Relaxed surfaces of Y4N3 (C2/m)

Miller indices refer to the conventional cell with roughly a = 11.5 Å, b = 3.5 Å, c = 6.0 Å, beta = 100.0°. A slab's termination, or an adsorbate's site, needn't be the most stable one. Unless it was free, the lattice is the bulk crystal's, which may come from another functional.

A (001) slab (6 N and 8 Y atoms), relaxed in r2SCAN:
14
Lattice="3.4878 0 0 1.7439 5.8002 0 0 0 25.5709" pbc="T T F"
Y 3.488 2.282 7.746
N 1.744 3.589 8.469
Y 3.488 5.259 9.085
N 3.488 1.085 9.746
Y 1.744 2.653 10.562
N 3.488 4.304 11.306
Y 1.744 5.739 11.953
Y 3.488 3.387 13.618
N 1.743 4.822 14.265
Y 1.744 0.673 15.009
N 3.488 2.242 15.825
Y 1.744 3.868 16.486
N 3.488 5.538 17.102
Y 3.488 1.044 17.825

A (001) slab with N2Y6 beyond the crystal's formula (14 N and 22 Y atoms), relaxed in r2SCAN:
36
Lattice="3.4878 0 0 0 11.6005 0 0 0 31.5145" pbc="T T F"
Y 0 2.267 7.734
N 1.744 3.728 8.486
Y 1.744 11.224 9.033
Y 0 5.186 9.132
N 0 1.121 9.764
Y 0 8.618 10.508
Y 1.744 2.67 10.572
N 1.744 10.09 11.248
N 0 4.309 11.32
Y 0 11.559 11.942
Y 1.744 5.725 12.042
Y 0 3.36 13.632
Y 1.744 9.174 13.572
N 1.744 4.817 14.274
N 0 10.615 14.26
Y 1.744 0.629 15.048
Y 0 6.438 15.1
N 0 2.217 15.757
N 1.744 8.018 15.757
Y 0 9.597 16.414
Y 1.744 3.806 16.466
N 1.744 11.219 17.241
N 0 5.42 17.255
Y 0 1.075 17.883
Y 1.744 6.862 17.943
Y 1.744 10.311 19.473
Y 0 4.476 19.573
N 0 0.125 20.195
N 1.744 5.945 20.267
Y 1.744 1.765 20.942
Y 0 7.417 21.007
N 0 3.314 21.75
Y 0 10.85 22.382
Y 1.744 4.812 22.482
N 1.744 0.707 23.028
Y 0 2.168 23.78

A (001) slab with Y2 beyond the crystal's formula (12 N and 18 Y atoms), relaxed in r2SCAN:
30
Lattice="3.4878 0 0 0 11.6005 0 0 0 28.8032" pbc="T T F"
Y 0 10.433 7.858
Y 1.744 7.954 9.264
Y 0 2.279 9.389
N 0 9.504 9.922
N 1.744 3.595 10.119
Y 1.744 11.092 10.7
Y 0 5.255 10.764
N 0 1.139 11.424
N 1.744 6.859 11.364
Y 0 8.463 12.079
Y 1.744 2.657 12.216
N 1.744 10.084 12.901
N 0 4.323 12.955
Y 1.744 5.782 13.61
Y 0 11.503 13.553
Y 1.744 9.144 15.193
Y 0 3.423 15.25
N 0 10.604 15.848
N 1.744 4.842 15.903
Y 1.744 0.669 16.588
Y 0 6.463 16.725
N 0 2.187 17.379
N 1.744 8.067 17.439
Y 0 9.671 18.039
Y 1.744 3.835 18.103
N 1.744 11.332 18.685
N 0 5.423 18.881
Y 0 1.047 19.415
Y 1.744 6.973 19.539
Y 0 4.493 20.946

A (001) slab with NY2 beyond the crystal's formula (16 N and 22 Y atoms), relaxed in r2SCAN:
38
Lattice="3.4878 0 0 0 11.6005 0 0 0 31.5145" pbc="T T F"
Y 0 2.414 7.743
N 1.744 3.751 8.499
Y 1.744 11.278 9.028
Y 0 5.344 9.236
N 0 1.158 9.755
N 1.744 6.866 9.987
Y 0 8.437 10.395
Y 1.744 2.717 10.588
N 1.744 10.117 11.203
N 0 4.337 11.365
Y 0 11.511 11.898
Y 1.744 5.791 12.051
Y 1.744 9.169 13.545
Y 0 3.381 13.642
N 0 10.604 14.223
N 1.744 4.811 14.321
Y 1.744 0.634 15.023
Y 0 6.442 15.123
N 0 2.217 15.757
N 1.744 8.018 15.757
Y 0 9.594 16.392
Y 1.744 3.8 16.491
N 1.744 11.224 17.193
N 0 5.431 17.291
Y 0 1.053 17.873
Y 1.744 6.866 17.97
Y 1.744 10.244 19.463
Y 0 4.524 19.617
N 0 0.098 20.15
N 1.744 5.918 20.311
Y 1.744 1.718 20.927
Y 0 7.598 21.12
N 1.744 9.169 21.527
N 0 3.276 21.76
Y 0 10.692 22.279
Y 1.744 4.757 22.486
N 1.744 0.684 23.015
Y 0 2.02 23.772

A (001) slab with NY4 beyond the crystal's formula (10 N and 16 Y atoms), relaxed in r2SCAN:
26
Lattice="6.0567 0 0 -2.0085 6.6802 0 0 0 25.5709" pbc="T T F"
Y 2.009 0.725 7.736
Y 1.15 3.877 7.729
N 2.934 2.709 8.478
Y 5.028 1.58 9.116
Y 4.096 4.806 9.117
N 1.013 0.322 9.735
N 0.015 3.629 9.74
Y 2.055 2.433 10.579
Y 0.993 5.764 10.575
N 4.104 1.235 11.307
N 3.112 4.577 11.298
Y 3.967 6.652 11.937
Y 4.99 3.326 11.983
Y 3.248 0.971 13.588
Y 2.262 4.326 13.634
N 4.133 3.063 14.264
N 3.117 6.4 14.273
Y 0.126 1.864 14.992
Y -0.821 5.214 14.996
N 2.166 0.669 15.831
N 1.168 3.975 15.836
Y 3.21 2.718 16.455
Y 2.133 6.172 16.454
N 5.304 1.589 17.093
Y 1.031 0.421 17.842
Y 0.172 3.572 17.835

A (001) slab with NY6 beyond the crystal's formula (10 N and 18 Y atoms), relaxed in r2SCAN:
28
Lattice="3.4878 0 0 0 11.6005 0 0 0 28.8032" pbc="T T F"
Y 0 10.399 7.86
Y 1.744 7.939 9.236
Y 0 2.066 9.366
N 0 9.455 9.906
Y 1.744 11.069 10.678
Y 0 5.374 10.825
N 0 1.127 11.39
N 1.744 6.852 11.396
Y 0 8.492 12.085
Y 1.744 2.641 12.212
N 1.744 10.086 12.891
N 0 4.334 12.955
Y 0 11.518 13.546
Y 1.744 5.765 13.645
Y 1.744 9.161 15.159
Y 0 3.408 15.257
N 0 10.593 15.848
N 1.744 4.84 15.912
Y 1.744 0.685 16.591
Y 0 6.435 16.718
N 0 2.199 17.413
N 1.744 8.075 17.407
Y 0 9.553 17.979
Y 1.744 3.858 18.125
N 0 5.472 18.897
Y 0 1.26 19.437
Y 1.744 6.988 19.567
Y 0 4.527 20.943
